Relaxed structures from a DFT study of an adatom of Bi on free-standing monolayer PdSe2 (pentagonal)

They can include metastable forms and reference structures, such as a clean host or a free molecule. Learned potentials proposed many of the starting structures, and made any amorphous part.

A slab (BiPd24Se48, charge -2, net moment 3 μB), relaxed in r2SCAN+rVV10:
73
Lattice="16.9274 11.692 0 -16.9274 11.692 0 0 0 18" pbc="T T F"
Se -2.846 4.391 7.207
Se -6.956 7.311 7.405
Se -1.177 7.285 7.425
Se 8.397 16.011 7.433
Se -0.958 1.321 7.536
Se 2.821 10.146 7.522
Se -2.842 10.235 7.456
Se 10.081 13.047 7.534
Se 4.42 13.093 7.556
Se -1.226 13.161 7.615
Se 4.395 7.166 7.705
Se 8.511 10.109 7.69
Se -8.568 10.216 7.677
Se -6.94 13.145 7.735
Se 2.779 16.036 7.743
Pd -0.557 3.741 7.942
Se 10.07 7.235 7.92
Se -8.519 16.004 7.889
Se -2.806 16.102 7.917
Se 4.334 18.968 7.93
Pd -3.441 6.59 8.04
Se 2.6 4.169 8.131
Pd 10.648 15.337 8.103
Pd -6.301 9.501 8.244
Pd -0.64 9.504 8.222
Pd -9.1 6.539 8.291
Se 14.406 10.181 8.349
Pd -3.443 12.419 8.348
Pd 2.215 12.369 8.312
Pd 7.866 12.375 8.316
Se -12.778 13.028 8.323
Se -1.135 19.01 8.26
Pd 2.163 6.542 8.442
Pd 5.009 9.444 8.354
Pd 13.633 12.469 8.445
Pd 5.023 15.301 8.37
Se -14.241 10.113 8.465
Pd 7.817 6.542 8.593
Pd 10.72 9.5 8.575
Pd -9.127 12.411 8.566
Pd -6.274 15.321 8.587
Pd -0.602 15.3 8.579
Se -4.016 3.081 8.804
Pd 4.906 3.591 8.787
Se -5.642 5.88 8.791
Pd -11.918 9.436 8.79
Pd 2.219 18.152 8.815
Pd -3.411 18.273 8.805
Se -4.057 8.782 8.898
Se -0.087 5.868 9.023
Se 1.549 8.799 9.033
Se 7.274 14.615 9.012
Se -5.649 11.675 9.094
Se -0.012 11.692 9.052
Se 5.632 11.691 9.063
Se 11.37 11.789 9.112
Se -9.621 8.728 9.216
Se 7.203 8.804 9.21
Se 1.636 14.542 9.206
Se 5.692 17.481 9.209
Se 5.569 5.869 9.319
Se -4.05 14.587 9.28
Se -9.744 14.614 9.405
Se -5.654 17.522 9.42
Pd -0.484 21.058 9.424
Se -11.237 11.653 9.534
Pd -14.7 12.217 9.59
Se 0.027 17.404 9.595
Se -4.074 20.498 9.572
Se 1.747 20.219 9.983
Bi -0.89 1.979 10.154
Se 1.717 2.685 10.591
Se 0.279 22.962 10.793

A slab (BiPd24Se48, charge +1), relaxed in HSE06:
73
Lattice="17.0428 11.6918 0 -17.0428 11.6918 0 0 0 17" pbc="T T F"
Se -1.265 1.409 7.094
Se -6.956 7.28 7.1
Se 8.465 15.997 7.133
Se -2.81 4.38 7.173
Se -8.549 10.184 7.199
Se 10.119 13.057 7.213
Se -1.223 7.252 7.327
Se 2.826 10.134 7.321
Se 8.526 10.121 7.308
Se -2.818 10.185 7.28
Se -6.93 13.11 7.254
Se -1.231 13.105 7.345
Se 4.424 13.065 7.277
Se -8.529 16.018 7.299
Se 2.817 15.985 7.33
Se 2.775 4.288 7.425
Se 4.397 7.213 7.358
Se 10.138 7.251 7.384
Se -12.694 13.032 7.403
Se -2.811 16.061 7.438
Se 4.413 18.92 7.353
Se -14.268 10.119 7.63
Se 14.359 10.148 7.736
Se -1.166 18.999 7.681
Pd 10.692 15.344 7.842
Pd -9.147 6.545 7.9
Pd -3.479 6.574 7.945
Pd -6.321 9.489 7.908
Pd -0.62 3.646 8.027
Pd -9.153 12.4 7.989
Pd -3.465 12.406 8.031
Pd 7.903 12.373 7.975
Pd 13.558 12.42 8.034
Pd -6.309 15.325 8.049
Pd 5.058 15.297 8.003
Pd 5.021 3.591 8.08
Pd 2.188 6.54 8.142
Pd 7.897 6.545 8.067
Pd -11.982 9.446 8.111
Pd -0.619 9.48 8.078
Pd 5.053 9.453 8.053
Pd 10.746 9.485 8.119
Pd 2.218 12.37 8.06
Pd -0.608 15.309 8.163
Pd 2.248 18.179 8.204
Pd -3.434 18.264 8.253
Pd -14.796 12.351 8.448
Se -4.149 3.022 8.584
Se -5.741 5.891 8.576
Se -9.722 8.766 8.696
Se -4.117 8.793 8.692
Se -5.704 11.701 8.711
Se 5.689 11.697 8.742
Se 7.298 14.621 8.676
Se 5.72 17.521 8.742
Pd -0.503 21.119 8.687
Se 5.677 5.826 8.792
Se 1.601 8.794 8.844
Se 7.273 8.775 8.805
Se -11.338 11.686 8.811
Se -0.006 11.707 8.818
Se 11.324 11.759 8.804
Se -9.774 14.618 8.753
Se -4.102 14.618 8.81
Se 1.63 14.591 8.834
Se -0.052 5.875 8.867
Se -5.689 17.538 8.857
Se 1.606 2.959 9.006
Se 0.056 17.477 9.022
Se -4.137 20.47 9.012
Se 1.744 20.333 9.179
Bi -1.398 1.504 9.724
Se -16.552 11.368 9.906

A slab (BiPd24Se48, net moment 1 μB), relaxed in HSE06:
73
Lattice="17.0428 11.6918 0 -17.0428 11.6918 0 0 0 17" pbc="T T F"
Se -6.953 7.268 7
Se 8.476 15.995 7.017
Se -2.833 4.34 7.081
Se -1.231 7.242 7.122
Se 2.84 10.13 7.116
Se -8.556 10.182 7.103
Se -2.84 10.184 7.083
Se 10.122 13.05 7.133
Se -1.244 13.11 7.139
Se 4.436 13.064 7.102
Se 2.824 15.99 7.145
Se 4.427 7.198 7.206
Se 8.539 10.125 7.193
Se -6.942 13.111 7.152
Se -8.532 16.009 7.231
Se 4.414 18.934 7.239
Se -1.247 1.369 7.317
Se 2.803 4.263 7.335
Se 10.141 7.242 7.278
Se -2.823 16.072 7.288
Se -12.714 13.048 7.351
Se -1.187 19.014 7.544
Se -14.266 10.119 7.577
Se 14.37 10.166 7.656
Pd -9.146 6.538 7.79
Pd -3.478 6.564 7.792
Pd -6.321 9.484 7.785
Pd -0.632 9.479 7.847
Pd 2.22 12.366 7.847
Pd 5.056 15.295 7.842
Pd 10.693 15.334 7.763
Pd 5.054 9.448 7.891
Pd -9.155 12.396 7.91
Pd -3.464 12.403 7.857
Pd 7.894 12.374 7.851
Pd -6.304 15.32 7.948
Pd 5.035 3.595 8.023
Pd -0.665 3.661 7.952
Pd 2.203 6.536 7.958
Pd 7.901 6.544 7.971
Pd -11.979 9.445 8.03
Pd 10.748 9.477 8.019
Pd -0.613 15.306 7.969
Pd 13.539 12.422 8.052
Pd 2.246 18.169 8.052
Pd -3.441 18.266 8.138
Pd -14.807 12.34 8.416
Se -4.153 3.019 8.546
Se -5.722 5.882 8.469
Se -4.103 8.792 8.527
Se 7.286 14.62 8.541
Se -9.718 8.756 8.599
Se 1.583 8.791 8.613
Se -5.688 11.693 8.576
Se -0.006 11.7 8.589
Se 5.672 11.693 8.589
Se 1.625 14.581 8.625
Se 5.715 17.51 8.608
Pd -0.494 21.1 8.602
Se 5.677 5.842 8.695
Se -0.04 5.896 8.672
Se 7.266 8.781 8.675
Se -11.342 11.687 8.732
Se 11.299 11.741 8.733
Se -9.763 14.609 8.701
Se -4.085 14.61 8.666
Se -5.688 17.532 8.753
Se 0.048 17.464 8.846
Se 1.532 2.962 8.891
Se -4.128 20.471 8.918
Se 1.743 20.292 9.083
Se 0.543 22.98 9.887
Bi -1.363 1.415 10

A slab (BiPd24Se48, net moment 1 μB), relaxed in HSE06:
73
Lattice="17.0428 11.6918 0 -17.0428 11.6918 0 0 0 17" pbc="T T F"
Se -6.948 7.272 6.986
Se 8.482 15.999 7.01
Se -2.837 4.342 7.097
Se -1.233 7.245 7.118
Se 2.842 10.136 7.103
Se -8.554 10.19 7.076
Se -2.839 10.189 7.064
Se -6.941 13.121 7.127
Se -1.243 13.118 7.116
Se 4.439 13.07 7.087
Se 10.126 13.056 7.145
Se 2.825 15.997 7.121
Se 4.428 7.206 7.197
Se 8.542 10.134 7.198
Se -8.531 16.021 7.215
Se 4.415 18.942 7.211
Se -1.254 1.376 7.329
Se 2.803 4.272 7.324
Se 10.143 7.253 7.276
Se -12.713 13.058 7.33
Se -2.822 16.084 7.27
Se -1.189 19.026 7.534
Se -14.267 10.128 7.555
Se 14.367 10.178 7.667
Pd -9.144 6.546 7.77
Pd -3.479 6.572 7.793
Pd -6.32 9.493 7.764
Pd -0.631 9.486 7.83
Pd -3.463 12.411 7.833
Pd 2.221 12.374 7.826
Pd 5.056 15.304 7.823
Pd 10.694 15.342 7.773
Pd 2.204 6.545 7.948
Pd 5.054 9.456 7.883
Pd -9.153 12.404 7.884
Pd 7.895 12.383 7.853
Pd -6.303 15.328 7.929
Pd -0.612 15.315 7.946
Pd 5.036 3.603 8.007
Pd -0.665 3.668 7.959
Pd 7.901 6.552 7.965
Pd -11.979 9.454 8.003
Pd 10.749 9.485 8.029
Pd 2.248 18.178 8.027
Pd 13.535 12.431 8.073
Pd -3.44 18.273 8.131
Pd -14.803 12.348 8.401
Se -5.724 5.895 8.47
Se -4.104 8.805 8.513
Se 7.283 14.63 8.534
Se -4.155 3.03 8.57
Se -9.717 8.765 8.572
Se 1.583 8.8 8.6
Se -5.688 11.703 8.551
Se -0.006 11.709 8.567
Se 5.67 11.702 8.581
Se -4.084 14.617 8.644
Se 1.626 14.59 8.601
Se 5.714 17.52 8.584
Pd -0.492 21.108 8.597
Se 5.677 5.849 8.685
Se -0.038 5.906 8.669
Se 7.264 8.787 8.674
Se -11.339 11.693 8.706
Se -9.761 14.615 8.679
Se -5.687 17.537 8.744
Se 11.295 11.747 8.751
Se 0.051 17.471 8.825
Se 1.537 2.968 8.884
Se -4.127 20.474 8.923
Se 1.748 20.299 9.062
Se 0.554 22.985 9.879
Bi -1.352 1.419 10.014

A slab (BiPd24Se48, charge -1), relaxed in HSE06:
73
Lattice="17.0428 11.6918 0 -17.0428 11.6918 0 0 0 17" pbc="T T F"
Se -2.804 4.308 6.949
Se -1.214 7.218 6.945
Se -6.959 7.271 6.878
Se 2.858 10.147 6.882
Se -2.853 10.187 6.891
Se 4.46 13.085 6.924
Se 8.497 16.002 6.909
Se 4.48 7.208 7.008
Se -8.572 10.205 7.015
Se -1.261 13.126 6.966
Se 2.823 16.015 6.998
Se 2.886 4.299 7.13
Se 8.562 10.127 7.138
Se 10.147 13.037 7.085
Se -6.974 13.126 7.097
Se -8.544 15.998 7.234
Se -2.841 16.088 7.23
Se 4.393 18.965 7.161
Se 10.155 7.243 7.26
Se -12.87 13.113 7.449
Se -1.238 1.29 7.468
Pd -3.457 6.551 7.629
Pd -0.63 9.477 7.621
Se -14.299 10.146 7.639
Pd 2.235 12.376 7.624
Se -1.207 19.024 7.553
Pd -9.148 6.546 7.675
Pd 2.258 6.561 7.701
Pd -6.325 9.485 7.656
Pd 5.055 9.464 7.714
Pd -3.467 12.398 7.71
Pd 5.055 15.312 7.69
Pd 10.713 15.334 7.669
Se 14.375 10.162 7.794
Pd 7.9 12.384 7.753
Pd -0.618 15.302 7.841
Pd -0.652 3.638 7.88
Pd 7.902 6.55 7.918
Pd -9.186 12.409 7.861
Pd -6.308 15.314 7.916
Pd 5.039 3.636 7.987
Pd -12.001 9.464 7.985
Pd 10.746 9.476 8.025
Pd 2.241 18.163 7.974
Pd 13.523 12.41 8.088
Pd -3.453 18.256 8.145
Se -5.697 5.887 8.331
Se -4.09 8.785 8.345
Se 1.59 8.805 8.366
Se 0.014 11.689 8.358
Se 5.66 11.713 8.437
Se 1.629 14.57 8.445
Se 7.277 14.63 8.411
Se -4.125 3.033 8.463
Se 0.048 5.884 8.461
Se -9.727 8.761 8.493
Se -5.679 11.681 8.459
Se 5.713 17.515 8.487
Se 5.655 5.889 8.586
Se 7.231 8.787 8.575
Pd -14.874 12.288 8.635
Se -4.078 14.584 8.584
Se -11.379 11.709 8.689
Se 11.275 11.75 8.736
Se -9.775 14.604 8.712
Se -5.7 17.518 8.741
Pd -0.503 21.052 8.708
Se 0.054 17.429 8.772
Se -4.162 20.44 8.978
Se 1.756 20.241 9.095
Se 1.282 2.849 9.271
Bi -0.996 1.611 10.122
Se 0.534 22.831 10.097

A slab (BiPd24Se48, charge +1), relaxed in rev-vdW-DF2:
73
Lattice="17.0348 11.7633 0 -17.0348 11.7633 0 0 0 18" pbc="T T F"
Se -6.944 7.335 7.543
Se -1.229 1.422 7.607
Se -8.551 10.257 7.639
Se 8.449 16.101 7.572
Se -2.804 4.416 7.671
Se 10.127 13.135 7.676
Se -6.916 13.202 7.715
Se 2.809 10.199 7.829
Se 8.519 10.188 7.784
Se -2.811 10.252 7.78
Se 4.421 13.147 7.755
Se -8.528 16.129 7.763
Se 2.8 16.084 7.807
Se 4.405 19.041 7.792
Se 2.751 4.327 7.923
Se -1.201 7.299 7.854
Se 4.39 7.267 7.855
Se 10.143 7.303 7.862
Se -12.697 13.125 7.859
Se -1.218 13.192 7.851
Se -2.806 16.169 7.931
Se -14.285 10.187 8.078
Se 14.375 10.222 8.225
Se -1.155 19.127 8.182
Pd 10.68 15.438 8.324
Pd -9.144 6.587 8.367
Pd -6.322 9.549 8.395
Pd -3.476 6.613 8.468
Pd -9.151 12.477 8.466
Pd 7.904 12.451 8.474
Pd 5.055 15.392 8.495
Pd 5.009 3.613 8.584
Pd -0.612 3.669 8.585
Pd 7.894 6.587 8.573
Pd -11.984 9.506 8.577
Pd -0.616 9.538 8.633
Pd 5.05 9.512 8.574
Pd 10.748 9.547 8.627
Pd 2.217 12.446 8.595
Pd -3.462 12.482 8.553
Pd 13.562 12.503 8.575
Pd -6.307 15.421 8.553
Pd 2.185 6.582 8.695
Pd -0.603 15.405 8.697
Pd 2.247 18.292 8.706
Pd -3.43 18.379 8.775
Pd -14.799 12.429 8.938
Se -4.162 3.05 9.136
Se -5.758 5.924 9.093
Se -9.716 8.815 9.195
Se -4.124 8.841 9.239
Se -5.716 11.766 9.241
Se 7.305 14.713 9.195
Se 5.712 17.629 9.248
Pd -0.494 21.256 9.214
Se 5.673 5.853 9.337
Se 7.279 8.824 9.348
Se -11.342 11.75 9.317
Se 5.686 11.767 9.283
Se -9.767 14.697 9.269
Se 1.611 8.846 9.436
Se -0.01 11.778 9.398
Se 11.308 11.827 9.351
Se -4.099 14.701 9.358
Se 1.644 14.678 9.397
Se -5.695 17.639 9.402
Se -0.054 5.904 9.472
Se 1.629 2.959 9.574
Se 0.059 17.581 9.582
Se -4.126 20.595 9.555
Se 1.77 20.452 9.714
Bi -1.416 1.536 10.288
Se -16.527 11.437 10.457

A slab (BiPd60Se120, charge +1), relaxed in r2SCAN+rVV10:
181
Lattice="33.8549 0 0 0 29.2301 0 0 0 18" pbc="T T F"
Se 19.723 4.318 7.426
Se 21.327 7.262 7.405
Se 19.721 10.182 7.433
Se 15.678 1.389 7.487
Se 21.35 1.396 7.472
Se 14.06 4.312 7.511
Se 25.358 4.327 7.455
Se 15.666 7.242 7.482
Se 26.985 7.302 7.483
Se 14.058 10.161 7.539
Se 25.393 10.211 7.498
Se 15.675 13.09 7.518
Se 21.342 13.117 7.476
Se 19.739 16.028 7.509
Se 15.69 18.931 7.546
Se 15.694 24.772 7.527
Se 14.074 27.69 7.534
Se 19.751 27.693 7.507
Se 27.029 1.376 7.643
Se 27.014 13.134 7.635
Se 14.07 16.004 7.572
Se 25.411 16.05 7.643
Se 21.364 18.954 7.564
Se 14.079 21.845 7.571
Se 19.754 21.861 7.55
Se 21.373 24.787 7.576
Se 10.007 1.372 7.65
Se 32.658 1.409 7.7
Se 8.395 4.305 7.712
Se 31.082 4.395 7.743
Se 10.002 7.227 7.677
Se 10.021 13.071 7.706
Se 10.036 18.913 7.71
Se 25.431 21.883 7.749
Se 10.032 24.753 7.685
Se 8.405 27.675 7.746
Se 25.435 27.682 7.711
Se 8.404 10.146 7.755
Se 31.071 10.183 7.833
Se 8.421 15.988 7.768
Se 27.032 18.974 7.776
Se 8.424 21.83 7.774
Se 4.39 13.065 7.907
Se 32.654 13.097 7.904
Se 2.803 15.994 7.928
Se 31.055 16.04 7.878
Se 4.413 18.913 7.929
Se 27.058 24.808 7.868
Se 4.3 1.32 8.006
Se 4.337 7.209 7.951
Se 32.669 7.254 7.959
Se 2.776 10.145 7.964
Se 32.663 18.962 7.982
Se 2.802 21.83 8.024
Se 4.401 24.745 8.033
Se 2.716 4.289 8.053
Se 31.086 21.922 8.07
Pd 19.131 0.703 8.226
Pd 16.293 3.623 8.227
Pd 21.938 3.64 8.201
Pd 19.119 6.552 8.178
Pd 24.757 6.571 8.187
Pd 16.294 9.469 8.237
Pd 21.937 9.486 8.184
Pd 19.126 12.403 8.222
Pd 13.478 0.692 8.293
Pd 24.786 0.71 8.339
Pd 27.547 3.67 8.288
Pd 13.471 6.537 8.296
Pd 27.574 9.505 8.34
Pd 13.48 12.384 8.333
Pd 24.77 12.42 8.293
Pd 16.303 15.315 8.28
Pd 21.949 15.332 8.283
Pd 19.136 18.249 8.288
Pd 16.31 21.162 8.297
Pd 13.493 24.077 8.333
Pd 19.141 24.092 8.294
Se 32.735 24.851 8.348
Pd 16.305 27.008 8.264
Pd 21.958 27.025 8.323
Se 2.74 27.641 8.286
Se 31.229 27.703 8.345
Pd 10.639 3.605 8.382
Pd 10.649 9.452 8.42
Pd 10.664 15.298 8.444
Pd 13.491 18.231 8.354
Pd 24.784 18.264 8.423
Pd 10.67 21.145 8.441
Pd 21.959 21.177 8.354
Pd 10.658 26.992 8.402
Pd 7.825 0.679 8.513
Pd 7.816 6.524 8.519
Pd 30.393 6.582 8.509
Pd 7.835 12.371 8.548
Pd 27.596 15.341 8.474
Pd 24.795 24.109 8.486
Pd 30.41 0.744 8.63
Pd 30.407 12.407 8.559
Pd 5.029 15.292 8.648
Pd 7.853 18.214 8.559
Pd 27.613 21.188 8.603
Pd 7.86 24.059 8.566
Pd 27.621 27.047 8.628
Pd 4.969 3.575 8.669
Pd 33.25 3.649 8.678
Pd 5.007 9.442 8.658
Pd 33.238 9.483 8.725
Pd 2.188 12.383 8.712
Pd 33.243 15.321 8.688
Pd 2.212 18.213 8.727
Pd 30.426 18.259 8.657
Pd 5.044 21.132 8.695
Pd 2.155 6.539 8.807
Pd 33.267 21.156 8.846
Pd 5.031 26.971 8.774
Se 22.534 5.883 8.932
Pd 2.243 24.019 8.917
Pd 30.457 24.126 8.882
Se 16.918 0.015 8.996
Se 22.543 0.044 9.038
Se 18.519 2.938 8.959
Se 24.143 2.964 8.996
Se 16.915 5.855 8.969
Se 18.523 8.778 8.951
Se 24.143 8.791 8.959
Se 16.92 11.694 8.998
Se 22.536 11.706 8.983
Se 18.525 14.622 9.012
Se 16.923 17.541 9.042
Se 16.923 23.395 9.041
Se 18.521 26.324 9.029
Pd 2.216 0.653 9.096
Se 12.885 2.922 9.057
Se 29.705 3.045 9.149
Se 11.283 5.83 9.126
Se 28.102 5.91 9.056
Se 12.894 8.761 9.086
Se 12.905 14.61 9.123
Se 24.144 14.629 9.087
Se 22.543 17.55 9.09
Se 12.91 20.461 9.128
Se 18.525 20.472 9.056
Se 22.546 23.407 9.131
Se 12.9 26.311 9.09
Se 11.289 29.226 9.122
Se 29.733 8.8 9.244
Se 11.294 11.677 9.165
Se 28.145 11.715 9.183
Se 11.304 17.527 9.182
Se 24.143 20.479 9.192
Se 11.306 23.38 9.164
Se 24.135 26.339 9.194
Se 28.146 0.091 9.34
Se 7.242 2.91 9.269
Se 7.255 8.752 9.319
Se 7.269 14.601 9.335
Se 29.774 14.626 9.316
Se 28.178 17.551 9.312
Se 5.641 5.808 9.377
Se 5.648 11.672 9.383
Se 5.668 17.514 9.4
Se 7.291 20.44 9.352
Se 28.187 23.403 9.435
Se 7.302 26.292 9.35
Pd 33.367 26.976 9.365
Se 5.674 29.218 9.442
Se 1.591 8.796 9.537
Se 33.816 11.721 9.473
Se 1.601 14.619 9.463
Se 33.846 17.532 9.486
Se 29.787 20.468 9.453
Se 5.702 23.347 9.46
Se 33.778 5.873 9.571
Se 1.637 20.418 9.554
Se 29.741 26.338 9.617
Se 1.608 2.943 9.688
Se 0.053 23.314 9.747
Se 1.753 26.175 9.896
Bi 32.42 1.545 10.352
Se 0.464 28.935 10.595

A slab (BiPd24Se48, net moment 1 μB), relaxed in rev-vdW-DF2:
73
Lattice="17.0348 11.7633 0 -17.0348 11.7633 0 0 0 18" pbc="T T F"
Se -6.947 7.33 7.514
Se 8.457 16.101 7.542
Se -2.837 4.378 7.628
Se -8.56 10.264 7.62
Se -2.837 10.257 7.646
Se -1.218 7.296 7.695
Se 2.834 10.201 7.706
Se 4.44 13.149 7.676
Se 10.129 13.13 7.692
Se -6.931 13.212 7.701
Se -1.233 13.203 7.718
Se 2.809 16.093 7.708
Se -1.232 1.371 7.753
Se 4.435 7.26 7.787
Se 8.536 10.195 7.788
Se -8.53 16.128 7.798
Se 4.405 19.058 7.754
Se 2.8 4.314 7.887
Se 10.149 7.302 7.872
Se -12.717 13.15 7.88
Se -2.822 16.183 7.866
Se -14.284 10.19 8.082
Se -1.178 19.135 8.113
Se 14.378 10.241 8.216
Pd -9.145 6.586 8.337
Pd -6.322 9.549 8.345
Pd 10.679 15.434 8.321
Pd -3.478 6.609 8.375
Pd 5.052 15.395 8.427
Pd -0.657 3.669 8.524
Pd -0.63 9.54 8.459
Pd 5.055 9.514 8.514
Pd 2.221 12.446 8.462
Pd -9.153 12.478 8.471
Pd -3.463 12.482 8.452
Pd 7.897 12.457 8.459
Pd -6.3 15.421 8.549
Pd 5.03 3.625 8.608
Pd 2.205 6.585 8.561
Pd 7.9 6.591 8.589
Pd -11.982 9.509 8.565
Pd 10.757 9.545 8.642
Pd -0.609 15.405 8.582
Pd 2.244 18.286 8.634
Pd 13.558 12.506 8.66
Pd -3.434 18.381 8.749
Pd -14.818 12.417 8.96
Se -5.739 5.923 9.057
Se -4.107 8.843 9.14
Se -4.162 3.052 9.157
Se -9.713 8.812 9.173
Se -5.698 11.76 9.186
Se -0.012 11.77 9.236
Se 5.669 11.771 9.237
Se 7.293 14.719 9.156
Se 5.705 17.626 9.198
Pd -0.494 21.24 9.18
Se -0.042 5.912 9.301
Se 5.669 5.873 9.335
Se 1.587 8.842 9.269
Se 7.269 8.833 9.335
Se -11.349 11.753 9.311
Se -9.756 14.69 9.314
Se -4.079 14.692 9.301
Se 1.636 14.67 9.269
Se 11.306 11.821 9.376
Se -5.686 17.634 9.403
Se 1.525 2.955 9.525
Se 0.049 17.571 9.487
Se -4.107 20.598 9.559
Se 1.762 20.424 9.681
Bi -1.355 1.545 10.486
Se 0.511 23.147 10.463

A slab (BiPd60Se120, net moment 1 μB), relaxed in r2SCAN+rVV10:
181
Lattice="33.8549 0 0 0 29.2301 0 0 0 18" pbc="T T F"
Se 15.69 1.392 7.51
Se 21.348 1.393 7.531
Se 14.071 4.312 7.521
Se 19.721 4.318 7.477
Se 25.347 4.32 7.484
Se 15.68 7.24 7.502
Se 21.326 7.256 7.455
Se 26.972 7.279 7.472
Se 14.072 10.158 7.526
Se 19.72 10.179 7.473
Se 25.37 10.201 7.475
Se 15.69 13.088 7.515
Se 21.338 13.112 7.502
Se 14.087 16.004 7.53
Se 19.738 16.028 7.533
Se 15.704 18.933 7.53
Se 14.096 21.849 7.53
Se 15.707 24.777 7.526
Se 14.087 27.695 7.524
Se 10.021 1.382 7.603
Se 10.024 7.222 7.606
Se 8.423 10.138 7.623
Se 31.035 10.177 7.625
Se 4.408 13.063 7.648
Se 10.043 13.068 7.578
Se 26.991 13.129 7.552
Se 32.636 13.098 7.647
Se 2.808 15.996 7.645
Se 8.441 15.987 7.584
Se 25.391 16.052 7.598
Se 10.055 18.919 7.565
Se 21.359 18.954 7.584
Se 8.441 21.839 7.604
Se 19.756 21.865 7.577
Se 10.046 24.769 7.577
Se 21.37 24.788 7.61
Se 8.418 27.686 7.648
Se 19.751 27.698 7.551
Se 27.01 1.373 7.681
Se 8.407 4.295 7.661
Se 31.032 4.352 7.687
Se 32.643 7.242 7.736
Se 2.792 10.138 7.702
Se 31.031 16.044 7.669
Se 4.418 18.921 7.666
Se 27.011 18.977 7.703
Se 32.64 18.969 7.749
Se 25.42 21.891 7.731
Se 25.43 27.695 7.73
Se 32.633 1.374 7.828
Se 4.378 7.2 7.755
Se 2.804 21.838 7.768
Se 4.399 24.768 7.838
Se 27.046 24.808 7.841
Se 4.291 1.347 7.9
Se 2.758 4.273 7.905
Se 31.065 21.935 7.911
Pd 19.118 6.552 8.228
Pd 24.752 6.567 8.213
Pd 21.936 9.484 8.221
Se 32.703 24.865 8.177
Se 2.741 27.648 8.156
Pd 13.482 0.693 8.287
Pd 19.127 0.704 8.276
Pd 16.296 3.625 8.26
Pd 21.933 3.638 8.256
Pd 27.538 3.662 8.317
Pd 13.476 6.539 8.291
Pd 10.654 9.454 8.342
Pd 16.297 9.469 8.258
Pd 27.569 9.501 8.27
Pd 13.482 12.386 8.294
Pd 19.124 12.402 8.254
Pd 24.765 12.416 8.27
Pd 10.665 15.301 8.321
Pd 16.306 15.315 8.279
Pd 21.949 15.33 8.298
Pd 13.491 18.233 8.295
Pd 19.134 18.249 8.309
Pd 10.671 21.149 8.319
Pd 16.312 21.163 8.293
Pd 13.493 24.078 8.29
Pd 19.138 24.092 8.324
Pd 10.662 26.997 8.331
Pd 16.307 27.009 8.282
Se 31.221 27.725 8.271
Pd 7.83 0.682 8.435
Pd 24.77 0.713 8.38
Pd 10.648 3.61 8.35
Pd 7.828 6.527 8.425
Pd 30.388 6.577 8.396
Pd 2.196 12.383 8.427
Pd 7.839 12.374 8.374
Pd 30.408 12.407 8.366
Pd 5.027 15.295 8.391
Pd 27.593 15.339 8.371
Pd 33.238 15.321 8.423
Pd 2.214 18.213 8.448
Pd 7.854 18.216 8.358
Pd 24.779 18.263 8.398
Pd 21.959 21.176 8.374
Pd 7.861 24.06 8.407
Pd 21.955 27.023 8.366
Pd 5.011 9.446 8.452
Pd 33.225 9.484 8.459
Pd 30.424 18.257 8.481
Pd 5.041 21.135 8.454
Pd 27.614 21.183 8.535
Pd 24.791 24.11 8.491
Pd 4.992 3.588 8.573
Pd 33.196 3.654 8.579
Pd 2.177 6.54 8.569
Pd 33.263 21.155 8.618
Pd 5.033 26.975 8.626
Pd 27.62 27.04 8.617
Pd 30.392 0.749 8.688
Pd 2.242 24.013 8.697
Pd 30.45 24.125 8.775
Se 16.909 0.013 9.03
Pd 2.209 0.646 8.994
Se 18.515 2.939 9.009
Se 24.142 2.968 9.041
Se 16.91 5.856 9.008
Se 22.538 5.88 8.982
Se 28.127 5.908 9.04
Se 18.52 8.78 8.993
Se 24.152 8.794 8.974
Se 16.913 11.697 9.019
Se 22.546 11.705 9.003
Se 18.521 14.624 9.035
Se 16.914 17.543 9.046
Se 22.537 0.037 9.098
Se 12.882 2.92 9.055
Se 11.277 5.839 9.094
Se 12.883 8.767 9.061
Se 29.758 8.812 9.108
Se 11.278 11.686 9.082
Se 28.171 11.716 9.069
Se 7.25 14.607 9.128
Se 12.887 14.615 9.06
Se 24.157 14.629 9.069
Se 29.798 14.627 9.143
Se 11.283 17.532 9.069
Se 22.55 17.547 9.099
Se 7.274 20.437 9.147
Se 12.893 20.461 9.058
Se 18.52 20.473 9.073
Se 11.288 23.38 9.069
Se 16.914 23.394 9.052
Se 12.89 26.306 9.053
Se 18.517 26.323 9.063
Se 11.281 29.225 9.082
Se 7.247 2.905 9.221
Se 29.706 3.042 9.178
Se 7.24 8.763 9.179
Se 5.633 11.686 9.166
Se 33.828 11.719 9.191
Se 1.601 14.616 9.172
Se 0 17.529 9.218
Se 5.651 17.519 9.151
Se 28.198 17.545 9.198
Se 24.155 20.477 9.184
Se 22.549 23.403 9.157
Se 7.294 26.283 9.217
Se 24.143 26.34 9.214
Pd 33.375 26.958 9.234
Se 5.638 5.831 9.254
Se 33.803 5.889 9.333
Se 1.577 8.796 9.258
Se 1.642 20.414 9.288
Se 29.812 20.461 9.315
Se 5.686 23.342 9.252
Se 5.661 29.22 9.32
Se 28.141 0.072 9.357
Se 28.197 23.391 9.379
Se 1.534 2.947 9.521
Se 0.054 23.306 9.526
Se 29.767 26.333 9.563
Se 1.759 26.141 9.732
Bi 32.478 1.493 10.545
Se 0.517 28.866 10.507
